Relaxed structures from a DFT study of these cases:
- the reaction Ti* + 4 Hacac(g) → Ti vacancy holding 4 H + Ti(acac)4(g) at a top Ti atom (originally bonded to 5 O) on bare anatase TiO2(101)
- the etch reaction TiO2(s) + 4 Hacac(g) → Ti(acac)4(g) + 2 H2O(g) of bulk TiO2 (I41/amd)
- a top Ti atom (originally bonded to 5 O) carrying 3 acac (the surface has 3 H on its O atoms) on bare anatase TiO2(101)
- a top Ti atom (originally bonded to 5 O) carrying 4 acac (the surface has 4 H on its O atoms) on bare anatase TiO2(101)
- the reaction Ti(acac)3* + Hacac(g) → Ti(acac)4* + H* (on O) at a top Ti atom (originally bonded to 5 O) on bare anatase TiO2(101)
- the reaction Ti(acac)4* + 4 H* (on O) → Ti vacancy holding 4 H + Ti(acac)4(g) at a top Ti atom (originally bonded to 5 O) on bare anatase TiO2(101)

They can include metastable forms and reference structures, such as a clean host or a free molecule. Learned potentials proposed many of the starting structures, and made any amorphous part.

A slab (C20H32O136Ti64), relaxed in r2SCAN+rVV10 with the first 48 atoms held:
252
Lattice="12.7285 0 0 -3.7716 12.1569 0 0 0 32.5" pbc="T T F"
O 11.499 0.903 6
O 6.255 2.423 6
O 1.01 3.942 6
O 8.494 5.462 6
O 3.249 6.982 6
O -1.995 8.501 6
O 5.488 10.021 6
O 0.244 11.54 6
O 8.688 0.63 6.66
O 3.443 2.15 6.66
O 10.927 3.67 6.66
O 5.682 5.189 6.66
O 0.438 6.709 6.66
O 7.922 8.229 6.66
O 2.677 9.748 6.66
O -2.568 11.268 6.66
Ti 2.732 0.33 6.878
Ti 10.216 1.849 6.878
Ti 4.971 3.369 6.878
Ti -0.273 4.889 6.878
Ti 7.211 6.408 6.878
Ti 1.966 7.928 6.878
Ti 9.45 9.448 6.878
Ti 4.205 10.967 6.878
Ti 12.449 0.203 7.408
O 1.151 1.494 7.402
Ti 7.205 1.722 7.408
O 8.635 3.014 7.402
Ti 1.96 3.242 7.408
O 3.39 4.533 7.402
Ti 9.444 4.762 7.408
O -1.854 6.053 7.402
Ti 4.199 6.281 7.408
O 5.63 7.573 7.402
Ti -1.045 7.801 7.408
O 0.385 9.092 7.402
Ti 6.439 9.32 7.408
O 7.869 10.612 7.402
Ti 1.194 10.84 7.408
O 2.624 12.132 7.402
O 10.98 1.286 8.378
O 5.735 2.806 8.378
O 0.491 4.326 8.378
O 7.974 5.845 8.378
O 2.73 7.365 8.378
O -2.515 8.884 8.378
O 4.969 10.404 8.378
O -0.276 11.924 8.378
O 2.302 2.994 9.441
O 4.538 6.033 9.443
O -3.713 12.108 9.446
O 7.554 1.461 9.463
O 9.789 4.508 9.451
O -0.697 7.545 9.457
O 6.778 9.072 9.453
O 1.544 10.584 9.465
Ti 11.378 0.982 10.32
Ti 6.154 2.492 10.322
Ti 0.896 4.034 10.318
Ti 8.37 5.558 10.31
Ti 3.129 7.079 10.315
Ti -2.1 8.584 10.319
Ti 5.366 10.105 10.323
Ti 0.159 11.605 10.316
O 4.709 1.221 10.382
O -0.552 2.749 10.373
O 6.943 4.261 10.378
O 1.691 5.787 10.379
O 9.18 7.303 10.385
O 3.929 8.826 10.387
O -1.309 10.339 10.381
O 6.169 11.862 10.383
O 2.371 0.597 10.907
O 9.858 2.111 10.945
O 4.615 3.63 10.915
O -0.631 5.151 10.946
O 6.853 6.673 10.909
O 1.608 8.191 10.946
O 9.092 9.711 10.923
Ti 8.435 0.814 11.025
Ti 3.186 2.33 10.967
Ti 10.675 3.853 10.979
Ti 5.422 5.369 10.969
Ti 0.185 6.897 11.013
Ti 7.667 8.427 10.988
O 3.85 11.229 10.962
Ti -2.814 11.463 10.975
Ti 2.424 9.934 11.065
O 12.233 0.363 11.843
O 1.75 3.397 11.834
O 9.23 4.919 11.844
O 3.985 6.441 11.838
O -1.251 7.954 11.849
O 7.01 1.874 11.857
O 6.221 9.481 11.851
O 0.978 11.002 11.854
O 3.513 2.09 12.932
O 5.762 5.144 12.921
O 7.984 8.169 12.948
O -2.492 11.222 12.933
O 8.789 0.561 13.012
O 10.999 3.605 12.96
O 0.528 6.651 12.984
O 2.744 9.683 13
Ti 12.56 0.098 13.795
Ti 7.36 1.603 13.818
Ti 2.101 3.167 13.788
Ti 9.54 4.697 13.759
Ti 4.307 6.208 13.776
Ti -0.898 7.702 13.803
Ti 6.543 9.232 13.807
Ti 1.375 10.715 13.831
O 5.918 0.337 13.867
O 0.65 1.862 13.862
O 8.159 3.364 13.874
O 2.893 4.9 13.862
O 10.388 6.412 13.871
O 5.128 7.941 13.896
O -0.093 9.446 13.883
O 7.361 10.986 13.875
Ti 4.384 1.446 14.435
O 5.817 2.743 14.362
Ti -0.841 2.967 14.447
O 0.575 4.266 14.398
Ti 6.606 4.481 14.426
O 8.057 5.787 14.397
O -2.433 8.831 14.366
Ti -1.609 10.587 14.435
O -0.198 11.873 14.396
O 11.075 1.222 14.487
O 2.81 7.282 14.465
Ti 8.868 7.561 14.461
O 5.066 10.339 14.509
Ti 1.376 6.01 14.557
Ti 5.866 12.084 14.599
Ti 3.637 9.034 14.678
O 2.99 2.527 15.33
O 5.195 5.512 15.305
O 7.463 8.608 15.339
O -3.049 11.606 15.324
O 8.198 0.971 15.404
O 10.432 4.039 15.361
O -0.06 7.052 15.371
O 2.179 10.172 15.403
O 4.792 1.19 16.387
O -0.436 2.796 16.414
O 6.982 4.177 16.363
O 9.279 7.296 16.398
O -1.256 10.276 16.381
O 1.704 5.661 16.503
O 3.883 8.739 16.477
O 6.27 11.828 16.559
Ti 10.701 3.857 17.23
H 3.938 7.298 17.247
O 1.859 0.999 17.297
Ti 3.361 2.304 17.332
Ti 5.571 5.376 17.28
O 6.52 6.934 17.293
Ti 7.699 8.29 17.34
Ti -2.747 11.322 17.32
Ti 8.584 0.722 17.406
O 9.371 2.494 17.427
Ti 0.307 6.829 17.378
O 1.107 8.561 17.394
Ti 2.637 9.781 17.412
O 8.566 10.13 17.425
O 4.087 4.005 17.459
O -1.131 5.497 17.481
O 3.406 11.553 17.543
Ti 0.411 2.11 17.805
O 3.989 6.465 17.798
Ti 5.541 0.568 17.872
Ti 7.725 3.638 17.87
Ti 10.009 6.742 17.907
Ti -0.45 9.75 17.869
O 12.353 0.367 18.127
O 7.056 1.825 18.111
O 9.272 4.887 18.058
Ti 2.511 5.171 18.106
O -1.186 7.927 18.133
O 1.039 10.959 18.11
O 1.796 3.327 18.196
O 6.336 9.476 18.189
Ti 7.077 11.314 18.184
H 5.406 9.246 18.354
O 6.485 4.607 18.741
O 4.265 1.521 18.77
O 8.731 7.647 18.791
O -1.744 10.696 18.762
O 9.524 0.194 18.914
O 11.645 2.936 18.875
O 1.208 6.218 18.852
O 3.335 9.1 18.988
H 3.414 8.139 19.085
H 11.01 2.276 19.189
O 3.238 5.071 20.041
O 7.6 10.868 20.24
H 7.633 0.565 20.303
H -2.68 12.022 20.319
H 0.403 7.651 20.52
H 3.663 2.411 20.61
H 7.578 7.088 20.587
H 5.901 0.842 20.73
H -0.133 1.093 20.661
C 3.949 4.488 20.89
O 5.009 7.311 20.922
C 0.346 0.191 21.049
C 6.842 0.376 21.029
H -0.541 9.062 21.092
C 5.731 6.247 21.185
H 0.81 11.038 21.152
C 8.265 11.269 21.215
C 5.201 4.986 21.33
C 0.27 8.376 21.331
O 4.048 10.428 21.327
C 2.942 11.067 21.254
C 3.484 3.154 21.395
H 7.731 5.541 21.449
C 7.184 6.481 21.406
C 1.695 10.452 21.362
C 1.57 9.073 21.533
H 2.407 3.196 21.565
H 5.873 4.241 21.74
O 2.564 8.324 21.837
H 0.836 0.431 21.991
H 7.167 0.832 21.971
Ti 4.475 8.704 22.092
H 0.017 7.796 22.222
H 4.004 2.85 22.304
H 7.339 7.043 22.331
O 6.25 9.317 22.338
C 8.109 10.759 22.548
C 7.171 9.884 23.041
H 8.805 11.148 23.279
O 4.49 7.231 23.45
O 3.898 9.751 23.784
H 3.32 4.986 24.232
C 3.813 7.021 24.509
C 7.165 9.517 24.498
H 7.187 8.429 24.595
C 3.269 9.368 24.816
H 6.228 9.857 24.945
C 3.804 5.605 24.992
H 8.005 9.95 25.036
H 4.831 5.246 25.079
H 1.904 10.964 25.067
C 3.136 8.026 25.193
C 2.673 10.458 25.655
H 3.286 5.491 25.942
H 3.439 11.201 25.881
H 2.584 7.779 26.088
H 2.235 10.083 26.578

A slab (C20H32O136Ti64), relaxed in r2SCAN+rVV10 with the first 48 atoms held:
252
Lattice="12.7285 0 0 -3.7716 12.1569 0 0 0 32.5" pbc="T T F"
O 11.499 0.903 6
O 6.255 2.423 6
O 1.01 3.942 6
O 8.494 5.462 6
O 3.249 6.982 6
O -1.995 8.501 6
O 5.488 10.021 6
O 0.244 11.54 6
O 8.688 0.63 6.66
O 3.443 2.15 6.66
O 10.927 3.67 6.66
O 5.682 5.189 6.66
O 0.438 6.709 6.66
O 7.922 8.229 6.66
O 2.677 9.748 6.66
O -2.568 11.268 6.66
Ti 2.732 0.33 6.878
Ti 10.216 1.849 6.878
Ti 4.971 3.369 6.878
Ti -0.273 4.889 6.878
Ti 7.211 6.408 6.878
Ti 1.966 7.928 6.878
Ti 9.45 9.448 6.878
Ti 4.205 10.967 6.878
Ti 12.449 0.203 7.408
O 1.151 1.494 7.402
Ti 7.205 1.722 7.408
O 8.635 3.014 7.402
Ti 1.96 3.242 7.408
O 3.39 4.533 7.402
Ti 9.444 4.762 7.408
O -1.854 6.053 7.402
Ti 4.199 6.281 7.408
O 5.63 7.573 7.402
Ti -1.045 7.801 7.408
O 0.385 9.092 7.402
Ti 6.439 9.32 7.408
O 7.869 10.612 7.402
Ti 1.194 10.84 7.408
O 2.624 12.132 7.402
O 10.98 1.286 8.378
O 5.735 2.806 8.378
O 0.491 4.326 8.378
O 7.974 5.845 8.378
O 2.73 7.365 8.378
O -2.515 8.884 8.378
O 4.969 10.404 8.378
O -0.276 11.924 8.378
O 7.545 1.468 9.444
O 9.788 4.514 9.442
O 4.537 6.031 9.447
O 2.305 2.983 9.463
O -0.701 7.547 9.458
O 6.782 9.073 9.453
O 1.538 10.585 9.463
O -3.703 12.105 9.457
Ti 11.399 0.979 10.316
Ti 6.131 2.503 10.316
Ti 0.911 4.013 10.32
Ti 8.381 5.557 10.317
Ti 3.124 7.079 10.307
Ti -2.103 8.586 10.306
Ti 5.369 10.108 10.324
Ti 0.136 11.618 10.321
O 4.698 1.222 10.386
O -0.541 2.743 10.38
O 6.932 4.269 10.373
O 1.694 5.783 10.383
O 9.177 7.312 10.381
O 3.926 8.826 10.383
O -1.311 10.341 10.384
O 6.172 11.864 10.379
O 2.376 0.591 10.942
O 9.857 2.116 10.919
O 4.611 3.629 10.935
O -0.629 5.152 10.931
O 6.851 6.677 10.925
O 1.607 8.191 10.935
O 9.093 9.714 10.94
O 3.844 11.23 10.939
Ti 8.437 0.825 10.979
Ti 3.189 2.329 11.03
Ti 10.67 3.858 10.977
Ti 5.433 5.373 10.976
Ti 0.188 6.88 11.016
Ti 7.662 8.429 10.995
Ti 2.42 9.939 11.024
Ti -2.817 11.453 11.023
O 12.244 0.362 11.847
O 6.99 1.878 11.835
O 9.234 4.925 11.831
O 3.976 6.45 11.841
O -1.252 7.966 11.846
O 6.214 9.478 11.848
O 1.758 3.402 11.856
O 0.979 11.001 11.858
O 8.758 0.573 12.94
O 10.999 3.621 12.937
O 5.742 5.14 12.93
O 3.518 2.076 12.998
O 0.521 6.66 12.982
O 7.982 8.183 12.959
O 2.737 9.674 12.994
O -2.477 11.215 12.986
Ti 4.281 6.226 13.749
Ti 12.594 0.106 13.803
Ti 7.307 1.624 13.789
Ti 2.106 3.126 13.813
O 8.136 3.385 13.84
Ti 9.574 4.692 13.794
Ti -0.925 7.732 13.759
Ti 6.546 9.247 13.822
Ti 1.313 10.753 13.818
O 5.887 0.346 13.877
O 0.665 1.859 13.88
O 2.886 4.906 13.892
O 10.371 6.441 13.854
O 5.109 7.953 13.89
O -0.118 9.469 13.895
O 7.362 10.988 13.855
O 11.056 1.241 14.396
O 5.812 2.746 14.409
O 0.563 4.265 14.395
Ti 6.636 4.491 14.423
O 8.052 5.796 14.398
O -2.442 8.837 14.426
Ti -0.877 2.988 14.46
O 2.808 7.296 14.491
Ti 8.848 7.564 14.475
O 5.042 10.351 14.459
O -0.192 11.867 14.497
Ti 5.855 12.117 14.461
Ti 4.389 1.454 14.601
Ti 1.371 5.979 14.557
Ti 3.604 9.064 14.563
Ti -1.629 10.579 14.584
O 8.189 0.984 15.325
O 10.448 4.052 15.323
O 5.201 5.565 15.296
O -0.081 7.083 15.343
O 2.972 2.537 15.383
O 7.435 8.621 15.351
O 2.186 10.155 15.371
O -3.068 11.644 15.359
O -0.487 2.722 16.405
O 6.974 4.215 16.361
O 9.208 7.266 16.413
O 6.251 11.868 16.405
O 4.788 1.217 16.529
O 1.617 5.679 16.505
O 3.899 8.816 16.533
O -1.295 10.28 16.512
H 3.991 7.917 16.956
Ti 5.425 5.529 17.186
Ti 0.21 6.917 17.235
Ti 8.498 0.736 17.336
O 9.321 2.533 17.289
O 1.022 8.615 17.335
O 1.857 0.992 17.368
Ti 3.31 2.261 17.397
Ti 10.798 3.803 17.378
O -1.173 5.537 17.38
O 6.484 7.013 17.354
Ti 7.724 8.326 17.384
Ti 2.478 9.894 17.372
O 8.556 10.149 17.398
Ti -2.709 11.377 17.373
O 3.327 11.612 17.397
O 4.116 4.018 17.481
O 3.934 6.46 17.665
Ti 7.805 3.625 17.776
Ti 0.317 2.175 17.893
Ti 9.976 6.685 17.894
Ti 7.063 11.387 17.913
Ti 2.625 5.172 18.023
O 7.055 1.915 18.075
O 1.795 3.354 18.128
O -1.273 7.91 18.057
Ti -0.503 9.754 18.148
O 0.986 10.997 18.131
O 12.315 0.377 18.194
Ti 5.519 0.605 18.166
O 9.276 4.863 18.165
O 6.425 9.554 18.339
H 5.5 9.325 18.504
O 9.478 0.126 18.766
O 11.718 3.099 18.787
O 6.533 4.753 18.825
O 1.161 6.284 18.839
O 8.712 7.623 18.824
O 4.173 1.587 18.896
O -1.826 10.792 18.858
O 3.079 9.235 19.021
H 6.97 5.509 19.238
H 1.389 6.857 19.597
O 6.427 0.222 20.006
O 3.174 5.121 19.952
O -0.06 9.093 20.05
H 5.889 2.676 20.365
H 9.984 8.773 20.434
O 4.67 7.514 20.453
Ti 3.387 8.948 20.737
H 3.618 2.616 20.834
H 7.264 7.455 20.849
C 7.034 0.916 20.862
O 4.642 10.404 20.855
C 3.792 4.726 20.973
C 6.611 2.342 21.103
H 7.476 3.009 21.096
O 1.983 7.591 21.123
C -0.708 8.752 21.074
H -2.201 10.269 21.134
C 5.315 6.704 21.212
C -2.134 9.186 21.244
C 3.36 3.408 21.546
H 7.082 10.907 21.544
C 5.024 11.409 21.548
C 8.124 0.46 21.64
H 2.272 3.404 21.629
C 4.864 5.434 21.557
O 2.103 10.167 21.615
C 6.635 7.201 21.711
H 4.507 0.057 22.01
H 6.168 2.41 22.101
C 1.125 7.382 22.063
C -0.141 7.936 22.087
H -2.537 8.868 22.204
H 8.57 1.199 22.293
H 5.437 4.904 22.307
H 7.148 6.472 22.337
H 6.472 8.127 22.267
C 6.326 11.22 22.268
H 3.811 3.2 22.515
H 1.481 5.405 22.715
O 3.971 8.625 22.796
C 1.871 10.589 22.787
H 6.66 12.122 22.776
H -0.776 7.679 22.923
H -0.192 11.039 22.93
C 0.756 11.585 22.9
H 6.221 10.405 22.99
C 1.549 6.416 23.127
H 2.595 6.587 23.379
H 4.606 0.031 23.804
C 3.571 9.181 23.862
C 2.56 10.149 23.922
H 0.917 6.472 24.012
H 2.296 10.57 24.881
H 5.325 8.82 25.017
C 4.243 8.729 25.13
H 4.031 7.668 25.285
H 3.917 9.291 26.003

A slab (H4O128Ti63), relaxed in r2SCAN+rVV10 with the first 48 atoms held:
195
Lattice="12.7285 0 0 -3.7716 12.1569 0 0 0 32.5" pbc="T T F"
O 11.499 0.903 6
O 6.255 2.423 6
O 1.01 3.942 6
O 8.494 5.462 6
O 3.249 6.982 6
O -1.995 8.501 6
O 5.488 10.021 6
O 0.244 11.54 6
O 8.688 0.63 6.66
O 3.443 2.15 6.66
O 10.927 3.67 6.66
O 5.682 5.189 6.66
O 0.438 6.709 6.66
O 7.922 8.229 6.66
O 2.677 9.748 6.66
O -2.568 11.268 6.66
Ti 2.732 0.33 6.878
Ti 10.216 1.849 6.878
Ti 4.971 3.369 6.878
Ti -0.273 4.889 6.878
Ti 7.211 6.408 6.878
Ti 1.966 7.928 6.878
Ti 9.45 9.448 6.878
Ti 4.205 10.967 6.878
Ti 12.449 0.203 7.408
O 1.151 1.494 7.402
Ti 7.205 1.722 7.408
O 8.635 3.014 7.402
Ti 1.96 3.242 7.408
O 3.39 4.533 7.402
Ti 9.444 4.762 7.408
O -1.854 6.053 7.402
Ti 4.199 6.281 7.408
O 5.63 7.573 7.402
Ti -1.045 7.801 7.408
O 0.385 9.092 7.402
Ti 6.439 9.32 7.408
O 7.869 10.612 7.402
Ti 1.194 10.84 7.408
O 2.624 12.132 7.402
O 10.98 1.286 8.378
O 5.735 2.806 8.378
O 0.491 4.326 8.378
O 7.974 5.845 8.378
O 2.73 7.365 8.378
O -2.515 8.884 8.378
O 4.969 10.404 8.378
O -0.276 11.924 8.378
O 2.305 2.99 9.446
O 9.787 4.51 9.45
O 4.544 6.028 9.449
O 6.783 9.066 9.449
O -3.707 12.106 9.446
O 7.549 1.47 9.45
O -0.702 7.548 9.45
O 1.538 10.587 9.453
Ti 11.385 0.987 10.322
Ti 6.142 2.508 10.323
Ti 0.897 4.026 10.322
Ti 8.38 5.546 10.323
Ti 3.135 7.066 10.323
Ti -2.109 8.583 10.323
Ti 5.374 10.105 10.323
Ti 0.133 11.622 10.325
O 4.701 1.224 10.378
O -0.545 2.744 10.381
O 6.939 4.264 10.38
O 1.695 5.783 10.382
O 9.177 7.303 10.38
O 3.931 8.824 10.38
O -1.31 10.34 10.378
O 6.173 11.862 10.381
O 2.375 0.593 10.924
O 9.859 2.113 10.925
O 4.614 3.633 10.928
O -0.631 5.151 10.926
O 6.853 6.671 10.934
O 1.608 8.19 10.934
O 9.091 9.711 10.928
O 3.848 11.23 10.934
Ti 8.431 0.823 10.99
Ti 3.186 2.338 10.981
Ti 10.67 3.861 10.987
Ti 5.423 5.381 10.988
Ti 0.18 6.898 10.99
Ti 7.662 8.42 10.987
Ti 2.419 9.939 10.994
Ti -2.824 11.456 10.98
O 12.247 0.355 11.842
O 6.996 1.877 11.847
O 1.756 3.391 11.842
O 9.234 4.917 11.847
O 3.995 6.437 11.843
O -1.254 7.955 11.847
O 6.23 9.47 11.843
O 0.985 10.995 11.852
O 3.533 2.08 12.948
O -2.474 11.202 12.948
O 8.78 0.581 12.953
O 11.007 3.61 12.951
O 5.764 5.121 12.959
O 0.513 6.636 12.954
O 8.01 8.171 12.959
O 2.759 9.687 12.957
Ti 12.597 0.103 13.808
Ti 7.342 1.623 13.813
Ti 2.099 3.132 13.808
Ti 9.574 4.666 13.812
Ti 4.328 6.165 13.814
Ti -0.91 7.7 13.813
Ti 6.589 9.233 13.814
Ti 1.345 10.73 13.815
O 5.921 0.322 13.874
O 0.675 1.845 13.868
O 8.147 3.375 13.881
O 2.906 4.879 13.867
O 10.385 6.413 13.881
O 5.151 7.926 13.886
O -0.088 9.443 13.874
O 7.396 10.971 13.867
O 11.078 1.221 14.403
O 5.827 2.735 14.425
O 0.582 4.251 14.404
O 8.059 5.783 14.423
O 2.813 7.287 14.397
O -2.42 8.818 14.425
O 5.068 10.348 14.396
O -0.177 11.851 14.412
Ti 4.386 1.45 14.47
Ti -0.861 2.977 14.472
Ti 6.617 4.498 14.489
Ti 1.378 6.009 14.477
Ti 8.859 7.541 14.489
Ti 3.652 9.029 14.467
Ti -1.619 10.574 14.469
Ti 5.863 12.097 14.477
O 8.219 0.967 15.349
O 2.986 2.484 15.346
O 10.463 4.011 15.345
O -0.023 7.056 15.35
O -3.022 11.605 15.346
O 5.195 5.536 15.356
O 7.447 8.591 15.356
O 2.233 10.076 15.372
O 4.796 1.129 16.419
O -0.448 2.673 16.413
O 7.008 4.219 16.431
O 1.76 5.68 16.42
O 9.241 7.25 16.431
O 4.018 8.761 16.402
O -1.192 10.278 16.419
O 6.291 11.83 16.42
H 4.751 8.22 16.743
O 6.362 7.032 17.342
Ti 2.608 9.8 17.345
Ti 8.574 0.727 17.385
O 1.902 0.941 17.376
Ti 3.353 2.228 17.387
O 9.366 2.479 17.385
Ti 10.8 3.763 17.387
O 4.105 3.99 17.396
Ti 5.581 5.363 17.415
O -1.127 5.513 17.385
Ti 0.312 6.79 17.384
Ti 7.724 8.273 17.415
O 1.16 8.528 17.414
O 8.599 10.091 17.395
Ti -2.669 11.331 17.386
O 3.393 11.558 17.414
Ti 5.573 0.569 17.914
Ti 0.317 2.109 17.912
Ti 7.78 3.644 17.918
Ti 2.483 5.063 17.929
Ti 10.019 6.683 17.918
Ti -0.427 9.701 17.913
Ti 7.095 11.321 17.928
O 7.08 1.807 18.129
O 9.318 4.855 18.132
O -1.163 7.896 18.128
O 12.374 0.309 18.193
O 1.838 3.284 18.193
O 1.139 10.881 18.171
O 4.001 6.239 18.328
O 6.421 9.523 18.328
H 3.891 7.179 18.581
H 5.49 9.349 18.581
O 9.527 0.054 18.8
O 4.295 1.511 18.797
O 11.756 3.06 18.788
O 6.524 4.611 18.806
O 1.237 6.078 18.8
O 8.722 7.596 18.806
O 3.599 9.069 18.822
O -1.705 10.644 18.797
H 3.291 9.296 19.707

A slab (H4O128Ti63), relaxed in r2SCAN+rVV10 with the first 48 atoms held:
195
Lattice="12.7285 0 0 -3.7716 12.1569 0 0 0 32.5" pbc="T T F"
O 11.499 0.903 6
O 6.255 2.423 6
O 1.01 3.942 6
O 8.494 5.462 6
O 3.249 6.982 6
O -1.995 8.501 6
O 5.488 10.021 6
O 0.244 11.54 6
O 8.688 0.63 6.66
O 3.443 2.15 6.66
O 10.927 3.67 6.66
O 5.682 5.189 6.66
O 0.438 6.709 6.66
O 7.922 8.229 6.66
O 2.677 9.748 6.66
O -2.568 11.268 6.66
Ti 2.732 0.33 6.878
Ti 10.216 1.849 6.878
Ti 4.971 3.369 6.878
Ti -0.273 4.889 6.878
Ti 7.211 6.408 6.878
Ti 1.966 7.928 6.878
Ti 9.45 9.448 6.878
Ti 4.205 10.967 6.878
Ti 12.449 0.203 7.408
O 1.151 1.494 7.402
Ti 7.205 1.722 7.408
O 8.635 3.014 7.402
Ti 1.96 3.242 7.408
O 3.39 4.533 7.402
Ti 9.444 4.762 7.408
O -1.854 6.053 7.402
Ti 4.199 6.281 7.408
O 5.63 7.573 7.402
Ti -1.045 7.801 7.408
O 0.385 9.092 7.402
Ti 6.439 9.32 7.408
O 7.869 10.612 7.402
Ti 1.194 10.84 7.408
O 2.624 12.132 7.402
O 10.98 1.286 8.378
O 5.735 2.806 8.378
O 0.491 4.326 8.378
O 7.974 5.845 8.378
O 2.73 7.365 8.378
O -2.515 8.884 8.378
O 4.969 10.404 8.378
O -0.276 11.924 8.378
O 2.304 2.991 9.446
O 4.543 6.03 9.449
O 6.781 9.067 9.448
O -3.708 12.106 9.446
O 7.549 1.468 9.451
O 9.787 4.51 9.45
O -0.7 7.548 9.451
O 1.542 10.584 9.459
Ti 11.387 0.986 10.323
Ti 6.14 2.506 10.322
Ti 0.898 4.026 10.323
Ti 8.378 5.548 10.323
Ti 3.134 7.071 10.323
Ti -2.109 8.586 10.322
Ti 5.369 10.105 10.323
Ti 0.149 11.61 10.317
O 4.703 1.223 10.379
O -0.546 2.745 10.378
O 6.939 4.264 10.379
O 1.695 5.783 10.383
O 9.178 7.303 10.379
O 3.933 8.822 10.388
O -1.309 10.339 10.379
O 6.173 11.861 10.383
O 2.373 0.594 10.923
O 9.859 2.113 10.928
O 4.614 3.633 10.925
O -0.631 5.151 10.928
O 6.853 6.671 10.93
O 1.609 8.189 10.94
O 9.092 9.71 10.925
O 3.85 11.23 10.94
Ti 8.432 0.821 10.988
Ti 3.185 2.331 10.978
Ti 10.67 3.859 10.983
Ti 5.422 5.378 10.981
Ti 0.18 6.897 10.988
Ti 7.664 8.422 10.98
Ti 2.423 9.935 11.037
Ti -2.817 11.461 10.978
O 12.248 0.359 11.843
O 7 1.88 11.849
O 1.752 3.389 11.843
O 9.234 4.917 11.849
O 3.995 6.437 11.846
O -1.256 7.95 11.848
O 6.23 9.47 11.845
O 0.98 10.999 11.848
O 3.536 2.09 12.944
O -2.483 11.197 12.944
O 8.781 0.577 12.957
O 11.01 3.609 12.95
O 5.769 5.125 12.954
O 0.517 6.636 12.957
O 8.008 8.165 12.954
O 2.754 9.691 12.981
Ti 12.595 0.097 13.807
Ti 7.337 1.622 13.809
Ti 2.104 3.135 13.807
Ti 9.573 4.668 13.808
Ti 4.325 6.184 13.808
Ti -0.91 7.705 13.809
Ti 6.57 9.23 13.808
Ti 1.371 10.71 13.817
O 5.923 0.327 13.866
O 0.679 1.842 13.873
O 8.149 3.374 13.882
O 2.904 4.884 13.863
O 10.386 6.41 13.882
O 5.155 7.922 13.9
O -0.092 9.44 13.866
O 7.39 10.973 13.863
O 11.08 1.22 14.409
O 5.829 2.733 14.426
O 0.584 4.25 14.409
O 8.062 5.781 14.436
O 2.816 7.286 14.422
O -2.417 8.816 14.426
O 5.069 10.345 14.422
O -0.191 11.862 14.384
Ti 4.386 1.435 14.456
Ti -0.857 2.974 14.461
Ti 6.612 4.497 14.47
Ti 1.381 6.007 14.474
Ti 8.859 7.546 14.47
Ti -1.605 10.58 14.456
Ti 5.866 12.095 14.475
Ti 3.656 9.027 14.606
O 2.996 2.487 15.346
O 10.468 4.008 15.346
O -3.022 11.595 15.347
O 8.219 0.965 15.356
O 5.193 5.521 15.353
O -0.02 7.057 15.356
O 7.46 8.598 15.353
O 2.178 10.116 15.388
O 4.788 1.096 16.409
O -0.445 2.67 16.414
O 6.997 4.201 16.43
O 1.758 5.671 16.426
O 9.255 7.265 16.43
O 4.001 8.773 16.424
O -1.162 10.296 16.409
O 6.299 11.834 16.426
H 5.549 7.632 16.835
O 6.257 7.11 17.273
Ti 2.725 9.713 17.331
Ti 8.556 0.721 17.367
O 1.918 0.929 17.366
Ti 3.357 2.184 17.374
O 9.363 2.489 17.379
Ti 10.8 3.763 17.366
O 4.129 3.972 17.392
Ti 5.518 5.241 17.407
O -1.137 5.513 17.379
Ti 0.313 6.809 17.367
Ti 7.824 8.37 17.407
O 1.186 8.508 17.431
O 8.624 10.073 17.393
Ti -2.625 11.34 17.374
O 3.42 11.54 17.431
Ti 5.569 0.516 17.901
Ti 0.311 2.113 17.917
Ti 7.793 3.629 17.904
Ti 2.452 5.067 17.947
Ti 10.038 6.675 17.904
Ti -0.377 9.722 17.901
Ti 7.081 11.351 17.947
O 7.08 1.803 18.11
O 9.312 4.86 18.123
O -1.158 7.897 18.11
O 12.395 0.3 18.185
O 1.852 3.266 18.185
O 1.125 10.892 18.182
O 3.992 6.212 18.322
O 6.444 9.54 18.323
H 3.914 7.163 18.553
H 5.513 9.332 18.553
O 9.541 0.082 18.806
O 4.304 1.501 18.782
O 11.755 3.059 18.783
O 6.518 4.623 18.79
O 1.214 6.057 18.806
O 8.71 7.598 18.79
O -1.693 10.638 18.782
O 3.622 9.051 18.893
H 3.312 9.279 19.776
